Relaxed structures from a DFT study of interstitial H in a stack of amorphous Al2O3 between W(110) electrodes with 6.2 more O per nm²

They can include metastable forms and reference structures, such as a clean host or a free molecule. Learned potentials proposed many of the starting structures, and made any amorphous part.

A periodic cell (Al66HO113W80), relaxed in r2SCAN:
260
Lattice="10.3903 0 0 -0.9665 10.9352 0 0.2203 -0.4904 27.9733" pbc="T T T"
W 0.187 5.732 0.001
W 5.222 6.96 0.036
W 5.058 9.606 0.008
W 3.162 2.228 0.121
W 0.545 2.859 0.058
W 5.681 4.166 0.078
W 2.678 7.648 0.074
W 6.56 8.005 2.143
W 8.976 10.072 2.136
W 4.628 0.481 2.2
W 1.981 1.172 2.229
W 9.677 1.883 2.178
W 7.058 2.528 2.208
W 4.359 3.232 2.226
W 1.704 3.94 2.186
W 9.439 4.622 2.163
W 6.794 5.263 2.176
W 4.126 5.96 2.249
W 1.47 6.665 2.196
W 9.231 7.348 2.163
W 1.239 9.391 2.176
W 6.298 10.722 2.153
W 3.893 8.693 2.256
W 0.749 0.153 4.432
W 8.493 0.828 4.432
W 0.513 2.888 4.447
W 8.265 3.543 4.427
W 0.258 5.626 4.431
W 8.025 6.353 4.396
W 0.017 8.373 4.426
W 7.754 9.05 4.4
W 5.095 9.72 4.438
W 5.821 1.515 4.455
W 3.165 2.191 4.46
W 5.551 4.232 4.451
W 2.916 4.938 4.46
W 5.34 6.981 4.461
W 2.667 7.681 4.465
W 2.431 10.407 4.479
H 7.15 4.876 5.08
W 9.213 7.345 6.635
W 6.537 8.016 6.634
W 6.308 10.769 6.635
W 4.623 0.499 6.737
W 9.69 1.881 6.696
W 7.054 2.547 6.699
W 4.365 3.221 6.708
W 1.689 3.913 6.673
W 9.458 4.618 6.712
W 4.12 5.97 6.713
W 1.47 6.642 6.672
W 3.863 8.704 6.715
W 1.244 9.409 6.724
W 8.97 10.105 6.674
W 1.965 1.172 6.757
W 6.782 5.284 6.842
W 7.809 9.109 8.749
W -0.053 8.331 8.773
W 5.27 9.738 8.789
W 8.461 0.991 8.902
W 5.751 1.538 8.918
W 3.154 2.216 8.853
W 5.607 4.143 8.921
W 2.838 4.883 8.854
W 0.151 5.727 8.914
W 7.993 6.471 8.921
W 5.334 7.117 8.911
W 2.577 7.68 8.943
W 0.494 2.868 9.008
W 8.239 3.667 9.015
W 0.743 0.216 9.052
W 2.399 10.304 9.131
O 4.438 5.241 10.158
O 1.807 6.032 10.184
O 9.289 9.481 10.217
O 6.791 0.437 10.252
O 2.142 3.457 10.291
O 4.209 1.165 10.446
O 10.082 4.21 10.36
O 6.746 6.645 10.447
O 10.025 1.372 10.451
O 2.01 -0.169 10.597
O 7.05 3.883 10.575
O 2.686 8.89 10.859
Al 4.398 8.38 10.999
Al 1.092 4.357 11.64
Al 6.923 -0.028 11.925
Al 4.278 5.334 11.887
Al 1.245 9.579 11.933
Al 8.79 9.618 11.928
O 8.622 -0.032 12.204
Al 4.064 1.08 12.237
Al 6.861 6.884 12.233
O 4.927 6.963 12.197
O 8.267 8.007 12.22
O 5.314 9.308 12.224
Al 9.778 1.537 12.317
Al 7.236 3.959 12.418
O 0.794 2.754 12.516
O 5.383 4.197 12.539
O 0.736 7.944 12.479
O 2.713 5.253 12.631
O 8.325 2.542 12.713
O 0.335 5.55 12.728
O 7.989 5.567 12.655
Al 9.471 6.758 12.792
O 5.75 0.866 12.928
O -0.276 10.309 12.864
O 2.421 10.511 12.958
O 3.497 2.51 13.157
Al 1.78 6.691 13.194
Al 4.999 8.231 13.673
O 3.226 8.032 13.838
Al 1.847 2.524 13.883
Al 4.924 3.391 14.095
O 6.447 7.262 14.094
O 9.861 1.165 14.194
O 6.78 3.639 14.301
Al 8.375 2.117 14.499
O 9.309 7.326 14.524
Al 2.489 9.514 14.469
Al 0.694 -0.125 14.723
Al 5.748 0.35 14.678
O 5.37 9.577 14.834
O 2.029 1.088 14.884
O 1.551 6.515 15.039
O 0.88 9.24 15.044
O 4.853 1.914 15.22
O 1.464 3.669 15.217
O 4.114 4.503 15.32
Al 7.727 7.331 15.296
O 7.169 1.154 15.442
O 8.95 3.462 15.526
Al 2.432 5.09 15.561
Al 0.287 7.674 15.59
O 3.295 10.573 15.63
Al 7.499 4.412 15.722
Al 3.336 1.107 16.082
Al 0.066 3.55 16.401
O 7.918 5.96 16.366
O 7.371 8.667 16.413
O -0.781 10.529 16.432
Al 5.676 9.134 16.542
Al 6.121 2.034 16.701
O 6.276 3.775 16.764
Al 4.615 4.267 17.133
O 4.492 8.012 17.129
O 0.196 5.106 17.238
O 9.8 7.777 17.158
O 2.842 5.222 17.308
Al 8.773 9.272 17.349
O 0.113 2.279 17.479
O 4.364 2.316 17.496
O 2.405 0.718 17.568
Al 0.504 0.691 17.933
O 5.37 10.215 17.927
Al 9.106 6.112 17.954
O 7.117 1.712 18.085
Al 3.78 6.745 18.128
O 5.192 5.61 18.198
O 2.42 8.265 18.381
O 8.254 10.529 18.458
Al 1.459 5.25 18.622
Al 3.886 9.343 18.6
O 8.21 4.563 18.674
Al 3.531 1.323 18.761
Al 7.645 0.232 18.927
O 7.838 6.946 19.098
Al 7.706 2.958 19.224
Al 6.637 5.391 19.264
O 0.219 6.421 19.296
Al 1.002 8.061 19.436
O 4.181 -0.118 19.604
O 2.908 6.056 19.572
O -0.046 9.382 19.619
O 0.96 1.085 19.746
O 6.086 3.606 19.744
O 0.916 4.074 19.826
O 4.564 8.257 19.906
O 3.32 2.575 19.958
O 8.47 1.64 20.076
Al 1.572 2.581 20.408
O 6.178 10.525 20.597
Al 0.883 -0.327 20.834
Al 3.349 7.213 20.812
Al -0.184 5.22 20.865
Al 7.867 7.147 20.882
Al 4.838 3.182 20.957
O 6.482 5.998 20.991
O 1.782 7.993 21.082
Al 5.507 9.014 21.282
Al 4.019 0.061 21.437
O 9.009 4.092 21.418
Al 8.326 0.644 21.489
O 9.461 6.806 21.534
O 3.937 4.54 21.784
O 9.809 -0.292 21.863
O 2.27 0.173 21.917
O 4.841 1.599 21.864
O 7.17 8.47 21.869
O 1.146 5.562 22.032
O 4.005 9.647 22.126
O 1.659 2.761 22.171
O 4.39 7.153 22.248
O 6.17 3.743 22.336
Al 5.399 5.533 22.382
Al 0.718 7.318 22.38
Al 2.326 4.383 22.512
Al 7.922 3.488 22.555
O 7.603 1.713 22.683
Al 8.483 9.15 23.112
O -0.105 8.675 23.194
Al 5.892 2.027 23.279
Al 1.525 1.33 23.393
Al 3.632 8.423 23.504
O 2.168 7.249 23.72
O 5.92 5.845 24.062
O 5.707 0.495 24.249
O 0.016 2.149 24.205
O 2.575 4.537 24.247
O 7.581 10.424 24.153
O 3.089 1.644 24.267
O 8.04 3.815 24.307
O 8.143 7.789 24.346
O 5.292 8.645 24.361
O 2.547 9.665 24.39
O 0.945 -0.071 24.45
O 5.284 3.134 24.63
O -0.099 5.339 24.66
Al 0.791 9.256 24.746
Al 5.946 10.275 24.829
Al 4.069 0.308 24.906
Al 9.717 3.626 24.93
Al 1.586 6.029 24.922
Al 6.506 7.32 24.906
Al 3.544 3.24 24.986
Al 9.76 0.572 25.094
Al 6.5 4.476 25.209
Al 9.215 6.706 25.37
O 0.411 7.598 25.564
O 7.661 5.84 25.861
O 8.669 1.575 26.176
O 5.139 4.888 26.539
O 8.781 10.197 26.547
O 6.875 -0.349 26.601
O 4.264 0.498 26.649
O 2.774 3.021 26.55
O 2.179 5.751 26.597
O 6.343 7.928 26.633
O 1.044 9.681 26.625
O 10.188 3.603 26.674
W 0.242 7.863 27.74
W 8.359 2.936 27.836
W 8.639 0.359 27.869
W 3.215 4.475 27.934
W 8.217 5.78 27.893
W 8.114 8.435 27.919
W 0.883 -0.228 27.967
W 5.948 1.014 27.951
W 2.654 9.774 27.958

A periodic cell (Al66HO113W80), relaxed in r2SCAN:
260
Lattice="10.3903 0 0 -0.9665 10.9352 0 0.2203 -0.4904 27.9733" pbc="T T T"
W 0.183 5.731 0
W 5.221 6.963 0.035
W 5.057 9.609 0.007
W 3.165 2.231 0.124
W 0.547 2.86 0.057
W 5.68 4.169 0.08
W 2.676 7.649 0.071
W 6.56 8.007 2.146
W 8.972 10.072 2.138
W 6.298 10.721 2.15
W 4.625 0.478 2.192
W 1.977 1.172 2.228
W 9.674 1.884 2.18
W 7.059 2.532 2.208
W 4.36 3.234 2.23
W 1.704 3.942 2.187
W 9.438 4.622 2.163
W 6.796 5.268 2.182
W 4.126 5.962 2.249
W 1.467 6.666 2.194
W 9.224 7.344 2.17
W 1.236 9.391 2.176
W 3.889 8.692 2.251
W 0.746 0.155 4.435
W 8.495 0.836 4.433
W 5.82 1.474 4.42
W 0.505 2.894 4.446
W 8.24 3.585 4.439
W 5.593 4.299 4.435
W 0.254 5.629 4.431
W 8.001 6.312 4.416
W 0.011 8.372 4.425
W 7.754 9.044 4.401
W 5.093 9.715 4.435
W 3.156 2.192 4.456
W 2.919 4.94 4.461
W 5.347 6.984 4.456
W 2.666 7.68 4.464
W 2.424 10.402 4.477
H 5.713 2.882 5.605
W 9.211 7.345 6.628
W 6.535 8.016 6.635
W 6.306 10.771 6.633
W 4.62 0.49 6.748
W 9.7 1.885 6.701
W 7.113 2.555 6.734
W 4.316 3.229 6.747
W 1.68 3.916 6.677
W 9.449 4.624 6.695
W 4.121 5.974 6.713
W 1.468 6.645 6.669
W 3.863 8.703 6.71
W 1.242 9.408 6.725
W 8.966 10.102 6.675
W 1.959 1.167 6.759
W 6.799 5.291 6.754
W -0.059 8.326 8.772
W 7.805 9.109 8.752
W 5.271 9.74 8.79
W 8.459 0.977 8.902
W 5.74 1.546 8.925
W 3.143 2.212 8.869
W 5.615 4.162 8.891
W 2.823 4.888 8.854
W 0.145 5.719 8.91
W 7.985 6.449 8.893
W 5.336 7.117 8.902
W 2.577 7.676 8.943
W 0.493 2.865 9.016
W 8.235 3.701 9.018
W 0.739 0.215 9.053
W 2.394 10.299 9.13
O 4.443 5.241 10.143
O 1.803 6.045 10.183
O 9.291 9.476 10.217
O 6.794 0.451 10.253
O 2.146 3.464 10.299
O 10.017 1.373 10.45
O -0.3 4.212 10.369
O 6.753 6.63 10.434
O 4.209 1.164 10.454
O 2.01 -0.171 10.597
O 7.051 3.837 10.58
O 2.686 8.886 10.856
Al 4.401 8.383 10.994
Al 1.094 4.354 11.647
Al 6.925 -0.026 11.924
Al 4.282 5.331 11.873
Al 1.247 9.577 11.933
Al 8.792 9.612 11.928
O 8.624 -0.038 12.202
Al 4.067 1.08 12.243
Al 6.865 6.876 12.22
O 4.932 6.962 12.185
O 8.27 8 12.214
O 5.314 9.309 12.221
Al 9.778 1.531 12.319
Al 7.236 3.95 12.419
O 0.796 2.747 12.517
O 5.381 4.195 12.536
O 0.739 7.941 12.475
O 2.717 5.255 12.621
O 7.992 5.559 12.644
O 8.326 2.534 12.719
O 0.339 5.547 12.736
Al 9.471 6.752 12.792
O 5.753 0.866 12.929
O -0.274 10.306 12.862
O 2.424 10.508 12.958
O 3.497 2.51 13.159
Al 1.784 6.691 13.192
Al 5.004 8.228 13.668
O 3.231 8.028 13.833
Al 1.848 2.521 13.886
Al 4.923 3.393 14.096
O 6.45 7.258 14.087
O 9.863 1.159 14.196
O 6.778 3.64 14.301
Al 8.378 2.111 14.504
O 9.309 7.325 14.522
Al 2.494 9.51 14.469
Al 0.698 -0.129 14.724
Al 5.75 0.348 14.679
O 5.371 9.574 14.832
O 2.032 1.084 14.884
O 1.556 6.516 15.039
O 0.884 9.236 15.042
O 4.853 1.912 15.22
O 1.465 3.669 15.217
O 4.113 4.504 15.32
Al 7.727 7.33 15.292
O 7.17 1.151 15.445
O 8.951 3.46 15.527
Al 2.432 5.09 15.564
Al 0.288 7.672 15.59
O 3.298 10.57 15.63
Al 7.5 4.412 15.722
Al 3.338 1.104 16.083
Al 0.066 3.55 16.402
O 7.919 5.96 16.364
O 7.371 8.666 16.41
O -0.777 10.526 16.433
Al 5.676 9.133 16.541
Al 6.121 2.034 16.702
O 6.277 3.775 16.765
Al 4.616 4.268 17.134
O 4.491 8.012 17.127
O 0.198 5.106 17.238
O 9.8 7.775 17.157
O 2.842 5.222 17.31
Al 8.772 9.27 17.348
O 0.117 2.278 17.479
O 4.364 2.317 17.497
O 2.409 0.716 17.57
Al 0.507 0.689 17.933
O 5.371 10.214 17.927
Al 9.107 6.112 17.954
O 7.115 1.711 18.087
Al 3.78 6.746 18.128
O 5.193 5.612 18.198
O 2.421 8.267 18.381
O 8.254 10.528 18.457
Al 1.459 5.251 18.624
Al 3.887 9.345 18.601
O 8.211 4.565 18.675
Al 3.532 1.324 18.762
Al 7.646 0.232 18.928
O 7.838 6.947 19.099
Al 7.705 2.959 19.224
Al 6.637 5.393 19.265
O 0.219 6.422 19.296
Al 1.003 8.062 19.437
O 4.183 -0.116 19.605
O 2.909 6.057 19.572
O -0.047 9.382 19.622
O 0.961 1.085 19.747
O 6.086 3.609 19.746
O 0.915 4.075 19.827
O 4.565 8.259 19.907
O 3.32 2.577 19.959
O 8.472 1.642 20.077
Al 1.572 2.582 20.409
O 6.179 10.526 20.598
Al 0.883 -0.326 20.836
Al 3.35 7.214 20.813
Al -0.184 5.222 20.867
Al 7.867 7.149 20.883
Al 4.837 3.184 20.959
O 6.482 6.001 20.993
O 1.784 7.995 21.084
Al 5.507 9.016 21.283
Al 4.019 0.062 21.439
O 9.01 4.095 21.422
Al 8.326 0.646 21.49
O 9.461 6.809 21.535
O 3.936 4.543 21.787
O 9.809 -0.29 21.864
O 2.27 0.173 21.919
O 4.839 1.601 21.866
O 7.171 8.472 21.87
O 1.146 5.564 22.035
O 4.005 9.649 22.128
O 1.659 2.762 22.172
O 6.17 3.746 22.339
O 4.39 7.155 22.25
Al 5.399 5.535 22.384
Al 0.718 7.32 22.381
Al 2.325 4.383 22.515
Al 7.921 3.49 22.557
O 7.603 1.715 22.686
Al 8.484 9.152 23.114
O -0.104 8.677 23.196
Al 5.891 2.029 23.281
Al 1.524 1.332 23.395
Al 3.632 8.424 23.505
O 2.169 7.251 23.722
O 5.917 5.846 24.065
O 0.014 2.151 24.205
O 7.58 10.426 24.154
O 5.706 0.497 24.25
O 3.086 1.645 24.27
O 8.039 3.817 24.31
O 2.573 4.537 24.25
O 8.143 7.793 24.347
O 5.292 8.646 24.362
O 2.546 9.666 24.393
O 0.942 -0.07 24.451
O 5.282 3.135 24.633
O -0.101 5.342 24.663
Al 0.79 9.258 24.748
Al 5.946 10.277 24.829
Al 4.068 0.309 24.907
Al 9.716 3.628 24.93
Al 1.585 6.031 24.923
Al 6.507 7.321 24.907
Al 3.542 3.24 24.99
Al 9.758 0.575 25.095
Al 6.499 4.477 25.211
Al 9.214 6.709 25.373
O 0.412 7.599 25.567
O 7.659 5.844 25.861
O 8.667 1.579 26.176
O 5.133 4.886 26.541
O 8.779 10.2 26.549
O 6.874 -0.346 26.601
O 4.262 0.501 26.65
O 2.768 3.02 26.554
O 2.18 5.752 26.598
O 6.341 7.93 26.631
O 1.041 9.686 26.625
O 10.191 3.603 26.673
W 0.24 7.863 27.745
W 8.36 2.939 27.834
W 8.639 0.363 27.87
W 3.216 4.477 27.935
W 8.216 5.782 27.896
W 8.111 8.437 27.92
W 0.881 -0.225 27.969
W 5.949 1.014 27.953
W 2.65 9.775 27.956

A periodic cell (Al66HO113W80), relaxed in r2SCAN:
260
Lattice="10.3903 0 0 -0.9665 10.9352 0 0.2203 -0.4904 27.9733" pbc="T T T"
W 0.179 5.731 0
W 5.218 6.962 0.034
W 5.055 9.609 0.007
W 3.163 2.235 0.121
W 0.541 2.86 0.058
W 5.679 4.171 0.08
W 2.674 7.651 0.072
W 6.558 8.004 2.146
W 8.966 10.069 2.128
W 4.626 0.484 2.196
W 1.976 1.174 2.217
W 9.668 1.888 2.175
W 7.054 2.533 2.211
W 4.362 3.241 2.227
W 1.699 3.945 2.183
W 9.434 4.623 2.165
W 6.791 5.266 2.189
W 4.126 5.963 2.25
W 1.464 6.666 2.194
W 9.22 7.343 2.17
W 1.232 9.39 2.171
W 6.293 10.723 2.151
W 3.891 8.691 2.251
W 0.687 0.136 4.406
W 8.478 0.838 4.431
W 3.187 2.24 4.44
W 0.493 2.906 4.443
W 8.227 3.584 4.444
W 0.252 5.629 4.431
W 7.996 6.308 4.419
W 0.009 8.368 4.424
W 7.747 9.041 4.401
W 5.099 9.718 4.437
W 5.816 1.521 4.457
W 5.595 4.255 4.468
W 2.922 4.946 4.458
W 5.347 6.975 4.458
W 2.666 7.675 4.464
W 2.46 10.367 4.46
H 2.285 0.755 5.068
W 9.208 7.345 6.63
W 6.534 8.014 6.635
W 6.304 10.772 6.635
W 4.632 0.506 6.75
W 9.68 1.887 6.697
W 7.058 2.559 6.69
W 4.366 3.227 6.71
W 1.685 3.917 6.676
W 9.444 4.62 6.697
W 6.793 5.277 6.747
W 4.122 5.974 6.711
W 1.466 6.643 6.669
W 3.864 8.702 6.713
W 1.238 9.399 6.736
W 8.961 10.105 6.681
W 1.953 1.183 6.832
W -0.059 8.327 8.777
W 7.803 9.105 8.753
W 5.264 9.74 8.789
W 8.457 0.98 8.9
W 5.75 1.547 8.924
W 3.161 2.23 8.876
W 5.612 4.164 8.887
W 2.832 4.887 8.852
W 0.146 5.721 8.907
W 7.986 6.446 8.892
W 5.334 7.11 8.905
W 2.575 7.685 8.942
W 0.487 2.869 9.015
W 8.23 3.684 9.004
W 0.732 0.215 9.065
W 2.398 10.3 9.136
O 4.447 5.256 10.142
O 1.804 6.043 10.177
O 9.288 9.468 10.224
O 6.793 0.441 10.253
O 2.142 3.465 10.299
O -0.305 4.218 10.366
O 6.758 6.637 10.435
O 4.213 1.17 10.456
O 10.014 1.374 10.455
O 2.01 -0.168 10.603
O 7.044 3.845 10.571
O 2.685 8.886 10.861
Al 4.401 8.384 10.994
Al 1.091 4.356 11.644
Al 6.923 -0.026 11.925
Al 4.281 5.334 11.873
Al 1.246 9.577 11.937
Al 8.79 9.612 11.934
O 8.623 -0.037 12.207
Al 4.065 1.08 12.243
Al 6.864 6.877 12.222
O 4.933 6.962 12.187
O 8.268 8.001 12.221
O 5.314 9.309 12.222
Al 9.775 1.535 12.32
Al 7.232 3.951 12.412
O 0.792 2.751 12.518
O 5.378 4.193 12.531
O 0.737 7.941 12.477
O 2.716 5.257 12.619
O 7.989 5.559 12.644
O 8.322 2.536 12.717
O 0.337 5.547 12.735
Al 9.47 6.752 12.794
O 5.751 0.866 12.93
O -0.275 10.305 12.867
O 2.424 10.508 12.962
O 3.494 2.51 13.159
Al 1.784 6.691 13.193
Al 5.003 8.229 13.669
O 3.23 8.028 13.835
Al 1.844 2.522 13.885
Al 4.921 3.394 14.093
O 6.449 7.258 14.09
O 9.863 1.163 14.196
O 6.775 3.644 14.298
Al 8.376 2.114 14.501
O 9.309 7.323 14.524
Al 2.494 9.51 14.472
Al 0.696 -0.128 14.725
Al 5.749 0.349 14.679
O 5.37 9.575 14.832
O 2.03 1.086 14.885
O 1.554 6.515 15.04
O 0.884 9.237 15.045
O 4.852 1.914 15.22
O 1.462 3.669 15.218
O 4.111 4.504 15.319
Al 7.726 7.331 15.294
O 7.169 1.153 15.444
O 8.948 3.462 15.525
Al 2.43 5.089 15.565
Al 0.288 7.672 15.591
O 3.297 10.572 15.633
Al 7.497 4.414 15.719
Al 3.337 1.106 16.083
Al 0.063 3.551 16.401
O 7.917 5.96 16.365
O 7.37 8.667 16.411
O -0.78 10.527 16.433
Al 5.674 9.133 16.541
Al 6.12 2.036 16.701
O 6.275 3.776 16.764
Al 4.615 4.269 17.134
O 4.49 8.012 17.127
O 0.196 5.106 17.238
O 9.799 7.776 17.158
O 2.842 5.221 17.31
Al 8.771 9.271 17.349
O 0.113 2.278 17.479
O 4.362 2.317 17.497
O 2.406 0.718 17.569
Al 0.505 0.691 17.933
O 5.37 10.214 17.927
Al 9.105 6.113 17.954
O 7.114 1.711 18.086
Al 3.779 6.747 18.128
O 5.192 5.612 18.198
O 2.42 8.267 18.381
O 8.253 10.529 18.458
Al 1.459 5.251 18.623
Al 3.885 9.346 18.601
O 8.21 4.565 18.676
Al 3.53 1.325 18.762
Al 7.644 0.232 18.928
O 7.838 6.948 19.098
Al 7.703 2.959 19.223
Al 6.637 5.393 19.265
O 0.218 6.423 19.295
Al 1.002 8.063 19.437
O 4.181 -0.115 19.605
O 2.908 6.058 19.572
O -0.047 9.383 19.62
O 0.959 1.086 19.747
O 6.085 3.609 19.745
O 0.914 4.076 19.827
O 4.563 8.259 19.906
O 3.319 2.578 19.959
O 8.47 1.642 20.076
Al 1.571 2.583 20.409
O 6.178 10.526 20.598
Al 0.883 -0.325 20.835
Al 3.349 7.215 20.813
Al -0.184 5.223 20.866
Al 7.866 7.15 20.882
Al 4.836 3.184 20.958
O 6.482 6.001 20.992
O 1.782 7.996 21.083
Al 5.506 9.016 21.283
Al 4.018 0.062 21.438
O 9.01 4.096 21.422
Al 8.325 0.646 21.489
O 9.46 6.81 21.534
O 3.936 4.543 21.785
O 9.808 -0.289 21.864
O 2.269 0.174 21.918
O 4.839 1.601 21.865
O 7.17 8.472 21.87
O 1.146 5.565 22.034
O 4.004 9.649 22.128
O 1.658 2.763 22.172
O 4.39 7.156 22.249
O 6.169 3.746 22.337
Al 5.399 5.536 22.383
Al 0.718 7.321 22.382
Al 2.325 4.385 22.514
Al 7.921 3.491 22.557
O 7.602 1.716 22.684
Al 8.483 9.152 23.114
O -0.105 8.678 23.196
Al 5.891 2.03 23.28
Al 1.524 1.333 23.395
Al 3.631 8.425 23.505
O 2.169 7.251 23.721
O 5.918 5.847 24.063
O 5.705 0.498 24.248
O 0.013 2.151 24.204
O 2.573 4.54 24.249
O 7.579 10.427 24.153
O 3.086 1.646 24.269
O 8.038 3.817 24.309
O 8.142 7.793 24.348
O 5.291 8.647 24.361
O 2.546 9.667 24.392
O 0.943 -0.069 24.451
O 5.282 3.136 24.63
O -0.101 5.342 24.662
Al 0.79 9.258 24.749
Al 5.944 10.277 24.828
Al 4.068 0.31 24.907
Al 9.715 3.628 24.93
Al 1.584 6.032 24.923
Al 6.506 7.322 24.906
Al 3.543 3.242 24.987
Al 9.758 0.575 25.094
Al 6.499 4.478 25.211
Al 9.214 6.709 25.374
O 0.412 7.599 25.566
O 7.659 5.844 25.862
O 8.667 1.578 26.176
O 5.135 4.888 26.539
O 8.775 10.198 26.546
O 6.871 -0.345 26.599
O 4.26 0.502 26.649
O 2.771 3.023 26.551
O 2.177 5.751 26.599
O 6.337 7.928 26.632
O 1.041 9.685 26.626
O 10.189 3.603 26.674
W 0.238 7.864 27.746
W 8.354 2.938 27.835
W 8.633 0.36 27.867
W 3.213 4.477 27.934
W 8.213 5.779 27.897
W 8.107 8.435 27.917
W 0.879 -0.226 27.965
W 5.945 1.016 27.953
W 2.653 9.777 27.957
